Relaxed structures from a DFT study of Sc on W's site at the 1/2⟨111⟩ screw dislocation in W (Im-3m)

They can include metastable forms and reference structures, such as a clean host or a free molecule. Learned potentials proposed many of the starting structures, and made any amorphous part.

The defect in the dipole's cell (ScW692), relaxed in PBEsol with the first 510 atoms held:
693
Lattice="27.0911 -24.573 1.3645 27.0911 24.573 -1.3645 0 0 8.1959" pbc="T T T"
W 27.739 21.22 -1.048
W 14.846 12.286 -0.56
W 38.057 12.286 -0.622
W 18.725 10.058 -0.394
W 34.188 10.056 -0.444
W 18.725 14.513 -0.394
W 34.188 14.516 -0.444
W 18.73 5.598 -0.292
W 22.596 7.825 -0.271
W 30.321 7.82 -0.297
W 26.46 10.053 -0.285
W 22.595 12.285 -0.315
W 30.324 12.285 -0.341
W 26.46 14.517 -0.285
W 22.596 16.746 -0.27
W 30.321 16.75 -0.297
W 30.312 3.35 -0.165
W 26.457 5.587 -0.202
W 26.457 18.983 -0.201
W 30.312 21.222 -0.164
W 18.73 1.13 -0.056
W 9.648 3.382 -0.082
W 22.593 3.359 -0.137
W 44.512 5.593 -0.102
W 26.447 1.117 -0.048
W 26.448 23.455 -0.047
W 40.648 3.377 0.072
W 9.663 7.834 0.073
W 18.719 -3.354 0.215
W 34.16 -3.37 0.227
W 14.889 -1.138 0.218
W 38.027 -1.144 0.23
W 40.638 7.83 0.151
W 47.11 -3.366 0.29
W 13.558 5.616 0.33
W 13.552 10.061 0.293
W 4.501 -1.111 0.377
W 43.255 -1.134 0.372
W 50.966 -1.122 0.412
W 36.764 5.599 0.416
W 36.767 10.057 0.356
W 36.767 14.515 0.355
W 14.84 -5.6 0.491
W 8.349 1.134 0.536
W 47.103 1.11 0.531
W 17.436 7.83 0.506
W 32.897 7.823 0.546
W 17.432 12.285 0.46
W 32.9 12.285 0.502
W 32.897 16.749 0.546
W 38.052 -10.062 0.614
W 38.046 -5.617 0.577
W 21.306 10.056 0.584
W 29.036 10.053 0.603
W 25.172 12.285 0.616
W 21.306 14.514 0.584
W 29.035 14.518 0.603
W 13.577 1.143 0.677
W 36.715 1.137 0.689
W 17.444 3.369 0.681
W 32.885 3.353 0.693
W 21.307 5.595 0.679
W 29.031 5.586 0.688
W 25.172 7.822 0.658
W 25.172 16.748 0.659
W 21.307 18.976 0.68
W 29.031 18.985 0.689
W 10.966 -7.831 0.756
W 41.941 -7.835 0.835
W 10.956 -3.378 0.835
W 25.167 3.355 0.781
W 43.236 3.365 0.773
W 25.166 21.217 0.783
W 21.302 1.125 0.865
W 29.02 1.113 0.852
W 8.365 5.604 0.854
W 43.219 7.826 0.924
W 7.092 -5.594 1.009
W 41.956 -3.383 0.989
W 17.446 -1.116 1.026
W 25.157 -1.118 0.955
W 32.874 -1.131 0.963
W 45.821 -5.601 1.074
W 39.346 1.143 1.141
W 12.257 3.415 1.137
W 39.347 5.603 1.138
W 12.257 7.837 1.137
W 39.348 10.059 1.138
W 49.684 -3.36 1.23
W 7.067 -1.116 1.246
W 17.422 -5.593 1.263
W 36.739 -3.383 1.285
W 45.821 -1.131 1.311
W 16.141 10.059 1.327
W 35.477 12.286 1.317
W 16.141 14.512 1.328
W 36.754 -7.834 1.438
W 13.556 -3.378 1.437
W 3.211 1.126 1.408
W 49.675 1.114 1.422
W 16.149 5.603 1.419
W 35.477 7.826 1.351
W 35.476 16.746 1.351
W 13.547 -12.287 1.528
W 13.547 -7.831 1.515
W 35.459 3.365 1.501
W 20.017 7.828 1.501
W 23.884 10.054 1.53
W 31.611 10.053 1.461
W 20.015 12.285 1.454
W 27.748 12.285 1.518
W 23.884 14.516 1.531
W 31.611 14.518 1.461
W 20.017 16.743 1.502
W 10.935 1.141 1.594
W 41.98 1.137 1.584
W 7.069 3.37 1.591
W 45.81 3.354 1.582
W 23.882 5.591 1.617
W 31.605 5.588 1.551
W 27.747 7.82 1.56
W 27.747 16.75 1.561
W 23.882 18.98 1.618
W 31.605 18.983 1.552
W 40.643 -10.062 1.658
W 40.648 -5.617 1.696
W 16.163 1.133 1.737
W 31.592 1.111 1.744
W 20.019 3.365 1.655
W 27.739 3.351 1.683
W 27.739 21.22 1.684
W 9.673 -5.6 1.781
W 23.876 1.121 1.778
W 27.728 -23.452 1.859
W 44.527 -7.831 1.871
W 20.012 -1.111 1.896
W 27.729 -1.121 1.861
W 35.441 -1.134 1.903
W 10.956 5.617 1.943
W 41.931 5.599 1.859
W 41.928 10.058 1.919
W 44.535 -3.37 2.048
W 40.669 -1.142 2.046
W 5.793 -3.355 2.058
W 16.145 -3.365 2.138
W 9.624 -1.138 2.056
W 38.057 7.83 2.124
W 38.057 12.286 2.11
W 35.455 -5.603 2.22
W 1.929 -1.114 2.218
W 48.393 -1.127 2.232
W 38.048 3.378 2.202
W 14.85 7.834 2.201
W 14.846 12.286 2.172
W 16.128 -7.826 2.288
W 5.783 1.13 2.329
W 52.247 1.117 2.321
W 18.725 10.058 2.338
W 34.188 10.056 2.288
W 18.725 14.513 2.338
W 34.188 14.516 2.288
W 44.537 1.116 2.394
W 14.865 3.382 2.354
W 18.73 5.598 2.44
W 34.182 5.592 2.377
W 30.321 7.82 2.435
W 26.46 10.053 2.447
W 22.595 12.285 2.417
W 30.324 12.285 2.391
W 26.46 14.517 2.447
W 30.321 16.75 2.435
W 39.348 -12.287 2.501
W 12.256 -10.059 2.502
W 39.347 -7.838 2.502
W 12.257 -5.603 2.502
W 39.347 -3.416 2.502
W 12.258 -1.144 2.499
W 26.457 5.587 2.53
W 22.596 7.825 2.461
W 22.596 16.746 2.462
W 26.457 18.983 2.531
W 34.158 1.115 2.613
W 9.648 3.382 2.65
W 22.593 3.359 2.595
W 30.312 3.35 2.567
W 44.512 5.593 2.63
W 30.312 21.222 2.568
W 18.73 1.13 2.676
W 26.447 1.117 2.684
W 26.448 23.455 2.685
W 43.239 -5.604 2.786
W 22.584 -1.114 2.787
W 30.302 -1.126 2.774
W 40.648 3.377 2.804
W 9.663 7.834 2.805
W 8.368 -3.366 2.867
W 18.719 -3.354 2.947
W 40.638 7.83 2.883
W 34.16 -3.37 2.959
W 47.11 -3.366 3.022
W 14.889 -1.138 2.95
W 38.027 -1.144 2.962
W 13.552 10.061 3.025
W 4.501 -1.111 3.109
W 43.255 -1.134 3.104
W 50.966 -1.122 3.144
W 13.558 5.616 3.062
W 36.764 5.599 3.148
W 36.767 10.057 3.088
W 36.767 14.515 3.087
W 14.84 -5.6 3.223
W 17.436 7.83 3.238
W 17.432 12.285 3.192
W 32.9 12.285 3.234
W 38.052 -14.512 3.345
W 14.837 -10.058 3.283
W 38.052 -10.062 3.346
W 38.046 -5.617 3.309
W 8.349 1.134 3.268
W 47.103 1.11 3.263
W 32.897 7.823 3.278
W 21.306 10.056 3.316
W 29.036 10.053 3.335
W 25.172 12.285 3.348
W 21.306 14.514 3.316
W 29.035 14.518 3.335
W 32.897 16.749 3.278
W 13.577 1.143 3.409
W 36.715 1.138 3.421
W 17.444 3.369 3.413
W 32.885 3.353 3.425
W 21.307 5.595 3.411
W 29.031 5.586 3.42
W 25.172 7.822 3.39
W 25.172 16.748 3.391
W 21.307 18.976 3.412
W 29.031 18.985 3.421
W 10.966 -7.831 3.488
W 25.167 3.355 3.513
W 43.236 3.365 3.505
W 25.166 21.217 3.515
W 41.941 -7.835 3.567
W 10.956 -3.378 3.567
W 21.302 1.125 3.597
W 29.02 1.113 3.584
W 8.365 5.604 3.586
W 7.092 -5.594 3.741
W 41.956 -3.383 3.721
W 25.157 -1.118 3.687
W 32.874 -1.131 3.695
W 43.219 7.826 3.656
W 45.821 -5.601 3.806
W 17.446 -1.116 3.758
W 39.346 1.143 3.873
W 12.257 3.415 3.869
W 39.347 5.603 3.87
W 12.257 7.837 3.869
W 39.348 10.059 3.87
W 17.422 -5.593 3.995
W 36.739 -3.383 4.017
W 49.684 -3.36 3.962
W 7.067 -1.116 3.978
W 45.821 -1.131 4.042
W 35.477 12.286 4.049
W 3.211 1.126 4.14
W 35.477 7.826 4.083
W 16.141 10.059 4.059
W 16.141 14.512 4.06
W 35.476 16.746 4.083
W 13.547 -7.831 4.247
W 36.754 -7.834 4.17
W 13.556 -3.378 4.169
W 49.675 1.114 4.154
W 35.459 3.365 4.233
W 16.149 5.603 4.151
W 20.017 7.828 4.233
W 31.611 10.053 4.193
W 20.015 12.285 4.186
W 31.611 14.518 4.193
W 20.017 16.743 4.234
W 13.547 -12.287 4.26
W 10.935 1.141 4.326
W 41.98 1.137 4.316
W 7.069 3.37 4.323
W 45.811 3.354 4.314
W 23.882 5.591 4.349
W 31.605 5.588 4.283
W 27.747 7.82 4.292
W 23.884 10.054 4.262
W 27.748 12.285 4.25
W 23.884 14.516 4.263
W 27.747 16.75 4.293
W 31.605 18.983 4.283
W 40.643 -10.062 4.39
W 40.648 -5.617 4.428
W 20.019 3.365 4.387
W 27.739 3.351 4.415
W 23.882 18.98 4.35
W 27.739 21.22 4.416
W 9.673 -5.6 4.513
W 16.163 1.133 4.469
W 23.876 1.121 4.51
W 31.592 1.111 4.475
W 27.728 -23.452 4.591
W 44.527 -7.831 4.603
W 20.012 -1.111 4.628
W 27.729 -1.121 4.593
W 35.441 -1.134 4.635
W 41.931 5.599 4.591
W 10.956 5.617 4.675
W 41.928 10.058 4.651
W 5.793 -3.355 4.79
W 44.535 -3.37 4.78
W 9.624 -1.138 4.788
W 40.669 -1.142 4.778
W 38.057 12.286 4.842
W 16.145 -3.365 4.87
W 38.048 3.378 4.934
W 14.85 7.834 4.933
W 38.057 7.83 4.856
W 14.846 12.286 4.904
W 16.128 -7.827 5.02
W 35.455 -5.603 4.952
W 1.929 -1.114 4.95
W 48.393 -1.127 4.964
W 34.188 10.056 5.02
W 34.188 14.516 5.02
W 5.783 1.13 5.061
W 44.537 1.116 5.126
W 52.247 1.117 5.053
W 14.865 3.382 5.086
W 34.182 5.592 5.109
W 18.725 10.058 5.07
W 22.595 12.285 5.149
W 30.324 12.285 5.123
W 18.725 14.513 5.07
W 39.348 -12.287 5.233
W 12.256 -10.059 5.234
W 39.347 -7.838 5.234
W 12.257 -5.603 5.234
W 39.347 -3.416 5.234
W 12.258 -1.144 5.231
W 18.73 5.598 5.172
W 22.596 7.825 5.193
W 30.321 7.82 5.167
W 26.46 10.053 5.179
W 26.46 14.517 5.179
W 22.596 16.746 5.194
W 30.321 16.75 5.167
W 34.158 1.115 5.345
W 22.593 3.359 5.327
W 30.312 3.35 5.299
W 26.457 5.587 5.262
W 26.457 18.983 5.263
W 30.312 21.222 5.3
W 18.73 1.13 5.408
W 26.447 1.117 5.416
W 9.648 3.382 5.382
W 44.512 5.593 5.362
W 26.448 23.455 5.417
W 43.239 -5.604 5.518
W 22.584 -1.114 5.519
W 30.302 -1.126 5.506
W 40.648 3.377 5.536
W 9.663 7.834 5.537
W 8.368 -3.366 5.599
W 40.638 7.83 5.615
W 18.719 -3.354 5.679
W 34.16 -3.37 5.691
W 14.889 -1.138 5.682
W 38.027 -1.144 5.694
W 47.11 -3.366 5.754
W 4.501 -1.111 5.841
W 43.255 -1.134 5.836
W 13.558 5.616 5.794
W 13.552 10.061 5.757
W 36.767 10.057 5.819
W 36.767 14.515 5.819
W 50.966 -1.122 5.876
W 36.764 5.599 5.88
W 17.432 12.285 5.924
W 14.837 -10.058 6.015
W 14.84 -5.6 5.955
W 38.046 -5.617 6.041
W 8.349 1.134 6
W 47.103 1.11 5.995
W 17.436 7.83 5.97
W 32.897 7.823 6.01
W 21.306 10.056 6.048
W 32.9 12.285 5.966
W 21.306 14.514 6.048
W 32.897 16.749 6.01
W 38.052 -14.512 6.077
W 38.052 -10.062 6.078
W 13.577 1.143 6.141
W 17.444 3.369 6.145
W 21.307 5.595 6.143
W 25.172 7.822 6.122
W 29.036 10.053 6.067
W 25.172 12.285 6.08
W 29.035 14.518 6.067
W 25.172 16.748 6.123
W 21.307 18.976 6.144
W 10.966 -7.831 6.22
W 36.715 1.138 6.153
W 25.167 3.355 6.245
W 32.885 3.353 6.157
W 43.236 3.365 6.237
W 29.031 5.586 6.152
W 29.031 18.985 6.153
W 25.166 21.217 6.247
W 41.941 -7.835 6.299
W 10.956 -3.378 6.299
W 21.302 1.125 6.329
W 29.02 1.113 6.316
W 8.365 5.604 6.318
W 25.157 -1.118 6.419
W 32.874 -1.131 6.427
W 43.219 7.826 6.388
W 7.092 -5.594 6.473
W 45.821 -5.601 6.538
W 41.956 -3.383 6.453
W 17.446 -1.116 6.49
W 39.346 1.143 6.604
W 12.257 3.415 6.601
W 39.347 5.603 6.602
W 12.257 7.837 6.601
W 39.348 10.059 6.602
W 17.422 -5.593 6.727
W 36.739 -3.383 6.749
W 49.684 -3.36 6.693
W 7.067 -1.116 6.71
W 45.821 -1.131 6.774
W 35.477 7.826 6.815
W 16.141 10.059 6.791
W 35.477 12.286 6.781
W 16.141 14.512 6.792
W 35.476 16.746 6.815
W 36.754 -7.834 6.902
W 13.556 -3.378 6.901
W 3.211 1.126 6.872
W 49.675 1.114 6.886
W 16.149 5.603 6.883
W 31.611 10.053 6.925
W 20.015 12.285 6.918
W 31.611 14.518 6.926
W 13.547 -12.287 6.992
W 13.547 -7.831 6.979
W 41.98 1.137 7.048
W 35.459 3.365 6.965
W 45.81 3.354 7.046
W 31.605 5.588 7.015
W 20.017 7.828 6.965
W 27.747 7.82 7.024
W 23.884 10.054 6.994
W 27.748 12.285 6.982
W 23.884 14.516 6.995
W 20.017 16.743 6.966
W 27.747 16.75 7.025
W 31.605 18.983 7.016
W 40.643 -10.062 7.122
W 10.935 1.141 7.058
W 7.069 3.37 7.055
W 20.019 3.365 7.119
W 27.739 3.351 7.147
W 23.882 5.591 7.081
W 23.882 18.98 7.082
W 9.673 -5.6 7.245
W 40.648 -5.617 7.16
W 16.163 1.133 7.201
W 23.876 1.121 7.242
W 31.592 1.111 7.208
W 27.728 -23.452 7.323
W 44.527 -7.831 7.335
W 27.729 -1.121 7.325
W 41.931 5.599 7.323
W 20.012 -1.111 7.36
W 35.441 -1.134 7.367
W 10.956 5.617 7.407
W 41.928 10.058 7.383
W 5.793 -3.355 7.522
W 44.535 -3.37 7.512
W 9.624 -1.138 7.52
W 40.669 -1.142 7.51
W 16.145 -3.365 7.602
W 38.057 7.83 7.588
W 35.455 -5.603 7.684
W 1.929 -1.114 7.682
W 48.393 -1.127 7.696
W 38.048 3.378 7.666
W 14.85 7.834 7.665
W 16.128 -7.827 7.752
W 5.783 1.13 7.793
W 52.247 1.117 7.785
W 14.865 3.382 7.819
W 34.182 5.592 7.841
W 44.537 1.116 7.858
W 39.348 -12.287 7.966
W 12.256 -10.059 7.966
W 39.347 -7.838 7.966
W 12.257 -5.603 7.966
W 39.347 -3.416 7.966
W 12.258 -1.144 7.963
W 34.158 1.115 8.077
W 43.239 -5.604 8.25
W 30.302 -1.126 8.238
W 8.368 -3.366 8.331
W 22.584 -1.114 8.251
W 14.837 -10.058 8.748
W 38.052 -14.512 8.809
W 4.495 3.364 0.618
W 47.089 5.588 0.723
W 29.011 -3.358 1.045
W 25.146 -18.986 1.106
W 25.146 -5.585 1.107
W 21.292 -3.351 1.072
W 32.875 -18.974 1.199
W 21.281 -16.753 1.203
W 29.008 -16.744 1.181
W 25.144 -14.516 1.191
W 29.007 -12.286 1.223
W 25.144 -10.056 1.192
W 21.281 -7.819 1.203
W 29.008 -7.828 1.182
W 32.875 -5.598 1.2
W 32.882 -14.514 1.3
W 21.282 -12.286 1.251
W 32.882 -10.058 1.3
W 17.415 -14.517 1.351
W 17.415 -10.056 1.351
W 36.759 -12.287 1.468
W 23.865 -21.221 1.955
W 27.722 -18.981 2.022
W 27.722 -5.591 2.023
W 23.865 -3.351 1.955
W 31.586 -3.364 1.984
W 23.854 -16.757 2.072
W 31.587 -16.744 2.138
W 27.736 -14.546 2.094
W 23.821 -12.286 2.11
W 27.736 -10.026 2.095
W 23.854 -7.815 2.073
W 31.588 -7.828 2.139
W 19.998 -5.588 2.088
W 19.992 -14.518 2.178
W 31.597 -12.286 2.18
W 19.992 -10.054 2.179
W 35.465 -14.513 2.311
W 16.125 -12.286 2.323
W 35.465 -10.06 2.312
W 48.382 3.349 2.438
W 26.438 -21.218 2.856
W 26.438 -3.355 2.858
W 22.573 -18.986 2.951
W 30.296 -18.976 2.959
W 26.432 -16.755 2.979
W 22.563 -14.522 3.036
Sc 26.431 -12.286 3.023
W 22.563 -10.05 3.036
W 26.433 -7.816 2.98
W 22.573 -5.587 2.951
W 30.297 -5.596 2.96
W 18.706 -16.75 3.093
W 34.169 -16.743 3.133
W 30.303 -14.518 3.055
W 18.704 -12.286 3.136
W 30.303 -10.054 3.055
W 18.706 -7.823 3.093
W 34.169 -7.83 3.134
W 34.172 -12.286 3.179
W 4.494 3.365 3.35
W 47.089 5.588 3.454
W 29.012 -21.214 3.774
W 25.147 -18.985 3.839
W 25.147 -5.587 3.84
W 29.011 -3.358 3.776
W 21.291 -3.349 3.803
W 32.874 -18.974 3.93
W 21.283 -16.752 3.935
W 29.012 -16.752 3.915
W 25.126 -14.547 3.935
W 25.126 -10.025 3.935
W 21.283 -7.82 3.935
W 29.013 -7.82 3.916
W 32.874 -5.598 3.931
W 32.88 -14.514 4.032
W 21.273 -12.286 3.986
W 29.043 -12.286 3.969
W 32.88 -10.059 4.032
W 17.415 -14.517 4.083
W 17.415 -10.056 4.082
W 36.761 -12.287 4.199
W 23.865 -21.222 4.686
W 23.865 -3.351 4.687
W 31.585 -3.365 4.716
W 27.723 -18.983 4.754
W 23.858 -16.749 4.806
W 27.719 -14.515 4.84
W 27.719 -10.057 4.84
W 23.859 -7.823 4.807
W 19.998 -5.588 4.819
W 27.723 -5.589 4.755
W 31.589 -16.746 4.871
W 19.99 -14.519 4.911
W 23.857 -12.286 4.852
W 31.587 -12.286 4.913
W 19.99 -10.054 4.911
W 31.589 -7.826 4.871
W 35.465 -14.513 5.042
W 35.465 -10.06 5.043
W 16.126 -12.286 5.054
W 48.383 3.35 5.17
W 26.437 -21.218 5.588
W 26.438 -3.355 5.59
W 22.571 -18.989 5.681
W 30.298 -18.979 5.692
W 26.436 -16.756 5.715
W 26.436 -7.815 5.716
W 22.571 -5.583 5.682
W 30.298 -5.593 5.693
W 18.707 -16.75 5.825
W 22.56 -14.519 5.771
W 30.303 -14.522 5.791
W 26.431 -12.286 5.793
W 22.56 -10.053 5.772
W 30.303 -10.05 5.791
W 18.707 -7.823 5.826
W 34.169 -16.742 5.865
W 18.701 -12.286 5.87
W 34.176 -12.286 5.91
W 34.169 -7.83 5.866
W 4.494 3.365 6.082
W 47.089 5.588 6.187
W 29.011 -21.216 6.506
W 21.292 -3.35 6.535
W 29.011 -3.357 6.508
W 25.146 -18.985 6.569
W 29.011 -16.749 6.645
W 29.011 -7.823 6.645
W 25.146 -5.587 6.57
W 32.876 -18.974 6.662
W 21.283 -16.753 6.665
W 25.138 -14.526 6.656
W 21.276 -12.286 6.715
W 29.02 -12.286 6.688
W 25.138 -10.045 6.656
W 21.282 -7.819 6.666
W 32.876 -5.598 6.663
W 17.414 -14.517 6.815
W 32.881 -14.513 6.762
W 17.414 -10.056 6.814
W 32.881 -10.059 6.762
W 36.76 -12.287 6.931
W 23.865 -21.223 7.419
W 31.585 -3.365 7.449
W 23.865 -3.349 7.42
W 27.723 -18.982 7.488
W 23.856 -16.754 7.538
W 23.856 -7.818 7.539
W 27.724 -5.59 7.488
W 31.587 -16.746 7.604
W 19.991 -14.518 7.644
W 27.725 -14.526 7.571
W 23.844 -12.286 7.584
W 31.593 -12.286 7.646
W 19.991 -10.054 7.644
W 27.725 -10.046 7.571
W 31.588 -7.826 7.605
W 19.997 -5.587 7.552
W 35.466 -14.514 7.775
W 16.126 -12.286 7.786
W 35.466 -10.059 7.776
W 48.383 3.35 7.902
W 26.438 -21.218 8.32
W 26.438 -3.355 8.321
W 22.572 -18.988 8.413
W 30.299 -18.98 8.424
W 26.429 -16.756 8.439
W 26.43 -12.286 8.448
W 26.429 -7.815 8.44
W 22.572 -5.584 8.414
W 30.299 -5.593 8.424
W 22.564 -14.525 8.496
W 30.306 -14.515 8.515
W 30.306 -10.056 8.516
W 22.564 -10.047 8.496
W 18.706 -16.75 8.557
W 34.169 -16.743 8.597
W 18.7 -12.286 8.602
W 34.175 -12.286 8.642
W 18.706 -7.823 8.557
W 34.169 -7.83 8.597
W 29.011 -21.215 9.239

The defect in the perfect supercell (ScW215), relaxed in PBEsol with the first 36 atoms held:
216
Lattice="20.6059 0 -0.9107 11.5908 20.0759 0 0 0 8.1959" pbc="T T T"
W 7.727 8.923 0
W 11.591 11.153 0
W 23.182 13.384 0
W 19.318 15.615 0
W 10.303 8.923 0.911
W 6.439 11.153 0.911
W 18.03 13.384 0.911
W 21.894 15.615 0.911
W 9.015 6.692 1.821
W 9.015 11.153 1.821
W 20.606 13.384 1.821
W 20.606 17.845 1.821
W 7.727 8.923 2.732
W 11.591 11.153 2.732
W 23.182 13.384 2.732
W 19.318 15.615 2.732
W 10.303 8.923 3.643
W 6.439 11.153 3.643
W 18.03 13.384 3.643
W 21.894 15.615 3.643
W 9.015 6.692 4.553
W 9.015 11.153 4.553
W 20.606 13.384 4.553
W 20.606 17.845 4.553
W 7.727 8.923 5.464
W 11.591 11.153 5.464
W 23.182 13.384 5.464
W 19.318 15.615 5.464
W 10.303 8.923 6.375
W 6.439 11.153 6.375
W 18.03 13.384 6.375
W 21.894 15.615 6.375
W 9.015 6.692 7.285
W 9.015 11.153 7.285
W 20.606 13.384 7.285
W 20.606 17.845 7.285
W 7.728 0 0
W 3.871 2.231 -0.006
W 11.592 2.231 -0.001
Sc 19.318 2.231 0
W 7.728 4.461 0
W 15.449 4.465 0
W 3.864 6.693 0.001
W 11.59 6.693 0
W 19.318 6.697 0
W 15.455 8.922 0
W 23.181 8.922 -0.001
W 19.318 11.153 0
W 7.726 13.383 0
W 15.455 13.382 0
W 11.591 15.614 0.001
W 27.045 15.615 0.001
W 15.455 17.845 0.001
W 23.181 17.845 0
W 27.039 20.073 0
W 10.303 0 0.91
W 6.438 2.231 0.911
W 14.159 2.231 0.917
W 2.582 4.464 0.91
W 10.303 4.462 0.91
W 18.013 4.49 0.923
W 6.44 6.692 0.911
W 14.166 6.692 0.91
W 21.897 6.697 0.916
W 18.03 8.923 0.909
W 14.166 11.155 0.91
W 21.895 11.154 0.911
W 10.303 13.384 0.911
W 25.757 13.383 0.91
W 14.166 15.615 0.91
W 10.303 17.84 0.911
W 18.031 17.845 0.911
W 25.757 17.844 0.91
W 29.603 20.047 0.924
W 14.172 20.072 0.91
W 5.152 0 1.821
W 12.876 0 1.822
W 20.605 0.002 1.822
W 1.321 2.231 1.833
W 9.017 2.231 1.82
W 16.744 2.231 1.821
W 5.152 4.462 1.821
W 12.876 4.462 1.823
W 20.605 4.459 1.821
W 16.743 6.689 1.818
W 5.152 8.923 1.822
W 12.878 8.924 1.821
W 20.607 8.924 1.822
W 16.742 11.153 1.821
W 24.47 11.154 1.821
W 12.879 13.383 1.822
W 9.014 15.614 1.821
W 16.743 15.614 1.821
W 24.469 15.614 1.821
W 12.882 17.839 1.827
W 28.333 17.847 1.818
W 7.729 0 2.732
W 15.446 -0.001 2.736
W 3.861 2.23 2.728
W 11.588 2.231 2.733
W 7.728 4.461 2.732
W 15.446 4.462 2.736
W 3.865 6.693 2.733
W 11.59 6.693 2.732
W 19.322 6.699 2.735
W 15.453 8.925 2.731
W 23.183 8.924 2.733
W 19.319 11.153 2.732
W 7.727 13.383 2.731
W 15.454 13.385 2.732
W 11.591 15.614 2.733
W 27.043 15.611 2.732
W 15.457 17.843 2.733
W 23.181 17.845 2.732
W 19.317 2.23 2.771
W 10.302 -0.001 3.642
W 6.443 2.231 3.642
W 14.163 2.231 3.646
W 2.58 4.468 3.646
W 10.301 4.462 3.642
W 18.025 4.47 3.643
W 6.44 6.692 3.643
W 14.166 6.694 3.64
W 21.896 6.694 3.645
W 18.029 8.923 3.64
W 14.167 11.154 3.643
W 21.895 11.155 3.642
W 10.303 13.384 3.643
W 25.757 13.384 3.642
W 14.168 15.613 3.643
W 10.305 17.838 3.647
W 18.031 17.845 3.643
W 25.757 17.844 3.64
W 14.171 20.07 3.646
W 29.615 20.067 3.645
W 16.741 6.694 4.55
W 5.153 0.001 4.551
W 12.877 0.001 4.556
W 1.299 2.23 4.554
W 9.015 2.231 4.553
W 16.731 2.231 4.553
W 5.153 4.46 4.551
W 12.877 4.46 4.556
W 20.612 4.47 4.551
W 5.153 8.924 4.553
W 12.877 8.924 4.554
W 20.608 8.924 4.556
W 16.742 11.155 4.553
W 24.47 11.153 4.554
W 12.879 13.382 4.553
W 9.013 15.614 4.55
W 16.744 15.613 4.553
W 24.468 15.613 4.554
W 12.88 17.843 4.557
W 28.331 17.843 4.551
W 19.319 2.231 5.425
W 7.729 -0.001 5.464
W 3.867 2.231 5.46
W 11.587 2.231 5.465
W 7.728 4.462 5.464
W 15.45 4.468 5.461
W 3.864 6.694 5.466
W 11.59 6.692 5.464
W 19.316 6.699 5.46
W 15.453 8.925 5.463
W 23.184 8.926 5.464
W 19.318 11.153 5.463
W 7.726 13.382 5.464
W 15.454 13.383 5.464
W 11.592 15.614 5.467
W 27.044 15.613 5.463
W 15.455 17.843 5.467
W 23.181 17.846 5.463
W 11.596 20.067 5.463
W 27.041 20.069 5.461
W 2.584 0 6.371
W 10.302 0 6.375
W 18.031 0.002 6.375
W 6.443 2.23 6.374
W 14.169 2.231 6.378
W 2.584 4.462 6.371
W 10.302 4.461 6.375
W 18.031 4.459 6.375
W 6.44 6.692 6.374
W 14.165 6.694 6.373
W 21.894 6.69 6.378
W 18.029 8.924 6.374
W 14.167 11.152 6.375
W 21.894 11.154 6.375
W 10.302 13.384 6.375
W 25.757 13.383 6.375
W 14.168 15.612 6.375
W 10.299 17.838 6.372
W 18.031 17.845 6.374
W 25.756 17.844 6.374
W 5.154 0 7.284
W 12.878 0 7.286
W 1.286 2.23 7.285
W 9.013 2.231 7.286
W 16.709 2.23 7.273
W 5.154 4.461 7.284
W 12.878 4.461 7.286
W 20.623 4.49 7.272
W 16.739 6.698 7.28
W 5.152 8.923 7.286
W 12.878 8.924 7.285
W 20.607 8.923 7.286
W 16.742 11.154 7.285
W 24.47 11.154 7.286
W 12.879 13.384 7.286
W 9.014 15.613 7.285
W 16.743 15.613 7.286
W 24.469 15.614 7.285
W 12.878 17.848 7.289
W 28.33 17.84 7.28
W 11.608 20.046 8.183
